Relaxed point defects in Ti8CN2 (C2/m)

Each is one defect in a periodic cell, named by the atoms that it adds and removes. Nearby atoms may have rearranged, and its site needn't be the most stable one. Unless it was free, the lattice is the bulk crystal's, which may come from another functional.

Mg in place of one Ti atom (C6MgN12Ti47), relaxed in r2SCAN:
66
Lattice="9.4513 0 0.0107 -4.6072 -3.5154 -9.0365 0.1185 7.0308 -9.0312" pbc="T T T"
Ti -0.746 3.476 -16.941
N 1.284 3.522 -16.93
Ti 3.284 3.52 -16.878
Ti -2.855 3.4 -14.695
N -0.846 3.511 -14.691
Ti 1.229 3.51 -14.661
Ti -0.771 1.459 -14.646
Ti 3.897 2.046 -14.625
C 4.898 3.515 -13.54
Ti 5.912 4.988 -12.474
Ti 1.161 5.562 -12.455
N -3.52 -0.002 -12.412
Ti -1.51 0.028 -12.37
Ti 3.865 -0.008 -12.406
Ti 1.184 1.47 -12.449
Ti 5.873 2.048 -12.435
Ti -0.856 3.495 -12.429
N 1.208 3.517 -12.406
Ti 3.217 3.538 -12.353
Ti 1.824 -0.009 -10.199
Ti 5.888 0.036 -10.164
N -0.91 3.509 -10.167
Ti 1.158 3.533 -10.155
Ti 6.528 3.484 -10.207
Ti -0.914 5.542 -10.155
Ti 3.849 -2.064 -10.146
Ti -0.844 -1.464 -10.134
N 3.839 -0.016 -10.138
Ti -0.849 1.467 -10.13
Ti 3.836 2.053 -10.107
Ti 3.868 4.997 -10.125
C 0.131 0.009 -9.025
C 4.837 3.53 -9.033
Mg -3.542 -2.02 -7.88
Ti 1.113 -1.461 -7.932
Ti -1.576 0.049 -7.865
Ti 3.807 0.036 -7.892
N 5.869 0.061 -7.899
Ti 1.131 1.482 -7.937
Ti 5.817 2.086 -7.924
Ti -0.923 3.506 -7.903
N 1.14 3.529 -7.897
Ti 5.858 4.987 -7.942
Ti 1.061 5.574 -7.945
Ti 3.152 3.572 -7.845
Ti 1.755 -0.011 -5.693
N 3.767 -0.005 -5.654
Ti 6.481 3.489 -5.681
Ti 3.77 -2.057 -5.587
Ti -0.936 -1.479 -5.607
Ti 5.823 0.027 -5.637
Ti -0.91 1.463 -5.615
Ti 3.774 2.053 -5.586
Ti 1.101 3.54 -5.636
N 8.489 3.508 -5.632
C 0.065 -0.003 -4.521
C 4.795 3.509 -4.502
Ti 3.743 -0.006 -3.384
N 5.809 0.002 -3.388
Ti 1.063 1.465 -3.402
Ti 5.77 2.05 -3.399
Ti 7.819 0.019 -3.341
Ti 1.684 -0.032 -1.175
N 3.702 0.014 -1.117
Ti 5.774 0.003 -1.13
C -0.009 -0.005 -0.029

Mg in place of one C atom (C5MgN12Ti48), relaxed in r2SCAN:
66
Lattice="9.4513 0 0.0107 -4.6072 -3.5154 -9.0365 0.1185 7.0308 -9.0312" pbc="T T T"
Ti 3.048 3.167 -16.952
N 1.158 3.459 -16.955
Ti -0.832 3.33 -16.948
Ti -2.861 3.506 -14.769
Ti 3.911 2.035 -14.685
N -0.858 3.47 -14.657
Ti -0.842 1.425 -14.621
Ti 1.196 3.439 -14.646
C 4.885 3.513 -13.588
Ti 1.151 1.437 -12.46
Ti 5.892 2.026 -12.491
Ti 5.855 4.951 -12.485
Ti -1.515 -0.05 -12.375
N -3.519 -0.024 -12.414
Ti 3.858 0.003 -12.432
Ti 3.207 3.43 -12.385
Ti -0.874 3.501 -12.428
N 1.197 3.484 -12.419
Ti 1.188 5.535 -12.433
Ti 3.713 -2.06 -10.24
Ti 1.81 0.003 -10.237
N 3.823 -0.047 -10.165
Ti 5.881 -0.029 -10.157
Ti -0.839 1.482 -10.186
N -0.917 3.519 -10.199
Ti 1.167 3.497 -10.194
Ti 6.515 3.522 -10.222
Ti 3.783 4.967 -10.17
Ti -0.839 -1.481 -10.132
Ti 3.826 2.01 -10.146
Ti -0.869 5.531 -10.147
C 4.782 3.498 -9.095
C 0.155 0.032 -9.046
Ti 1.192 1.478 -7.985
Ti 5.755 2.084 -7.958
Ti 1.129 5.48 -8.006
Mg 4.909 -2.529 -7.888
Ti -2.419 -1.566 -7.918
Ti 1.034 -1.509 -7.941
Ti 3.816 0.026 -7.917
N 5.935 0.096 -7.893
Ti -0.935 3.469 -7.929
N 1.129 3.502 -7.913
Ti 3.144 3.501 -7.853
Ti 5.724 4.902 -7.945
Ti -1.419 0.496 -7.817
Ti 1.724 0.041 -5.714
N 3.746 -0.031 -5.677
Ti 5.816 -0.033 -5.653
Ti 6.468 3.491 -5.719
Ti 3.637 -2.073 -5.562
Ti -0.899 -1.517 -5.615
Ti 3.789 2.024 -5.611
Ti 1.107 3.498 -5.635
N 8.491 3.522 -5.643
Ti -0.905 1.492 -5.516
C 0.069 -0.04 -4.507
C 4.792 3.477 -4.517
Ti 3.713 -0.012 -3.407
N 5.787 -0.041 -3.407
Ti 1.022 1.441 -3.375
Ti 5.798 2.007 -3.437
Ti 7.8 -0.105 -3.34
Ti 5.714 -0.071 -1.186
N 3.667 -0.019 -1.18
Ti 1.666 0.071 -1.143

Mg in place of one N atom (C6MgN11Ti48), relaxed in r2SCAN:
66
Lattice="9.4513 0 0.0107 -4.6072 -3.5154 -9.0365 0.1185 7.0308 -9.0312" pbc="T T T"
Ti -0.764 3.415 -17.092
N 1.233 3.497 -16.932
Ti 3.199 3.473 -16.907
Ti 5.317 4.245 -15.626
Ti -0.578 1.286 -14.699
Ti 3.854 2.044 -14.624
Ti 1.207 3.427 -14.643
Mg -2.255 3.16 -14.484
C 4.941 3.553 -13.663
Ti 5.961 4.964 -12.571
Ti 1.199 5.52 -12.474
N -3.478 0.019 -12.41
Ti 3.898 -0.013 -12.403
Ti -1.463 0.068 -12.373
Ti 1.223 1.452 -12.423
Ti 5.85 2.046 -12.444
N 1.253 3.482 -12.357
Ti 3.257 3.463 -12.336
Ti -0.76 3.492 -12.183
Ti 1.862 -0.104 -10.167
Ti 5.939 0.097 -10.186
Ti 6.543 3.495 -10.215
Ti 3.903 4.951 -10.156
Ti 3.962 -2.057 -10.062
Ti -0.894 -1.479 -10.098
N 3.869 -0.027 -10.133
Ti -0.788 1.466 -10.115
Ti 3.857 2.012 -10.104
N -0.873 3.525 -10.092
Ti 1.232 3.515 -10.109
Ti -0.78 5.573 -10.032
C 0.165 -0.024 -9.027
C 4.861 3.513 -9.047
C -4.483 -3.443 -8.852
Ti -3.11 -1.833 -8.277
Ti 1.175 1.464 -7.971
Ti 1.041 -1.501 -7.863
N 5.942 0.108 -7.908
Ti 5.817 2.091 -7.897
Ti -0.866 3.478 -7.9
N 1.185 3.497 -7.862
Ti 5.859 4.967 -7.932
Ti 1.227 5.525 -7.941
Ti 3.877 -0.058 -7.848
Ti -1.484 0.243 -7.824
Ti 3.194 3.481 -7.838
Ti 1.719 0.158 -5.695
Ti 6.552 3.435 -5.671
Ti -0.925 -1.445 -5.604
N 3.742 0.047 -5.605
Ti 5.837 -0.027 -5.639
Ti 3.838 2.042 -5.576
Ti 1.154 3.465 -5.619
N 8.544 3.508 -5.63
Ti -0.901 1.469 -5.542
Ti 3.445 -1.957 -5.415
C 0.075 -0.026 -4.488
C 4.884 3.454 -4.454
Ti 3.792 0.017 -3.374
N 5.853 -0.03 -3.366
Ti 1.071 1.478 -3.382
Ti 5.844 2.014 -3.378
Ti 7.869 -0.025 -3.263
Ti 1.731 -0.102 -1.221
N 3.739 -0.028 -1.209
Ti 5.794 -0.021 -1.139
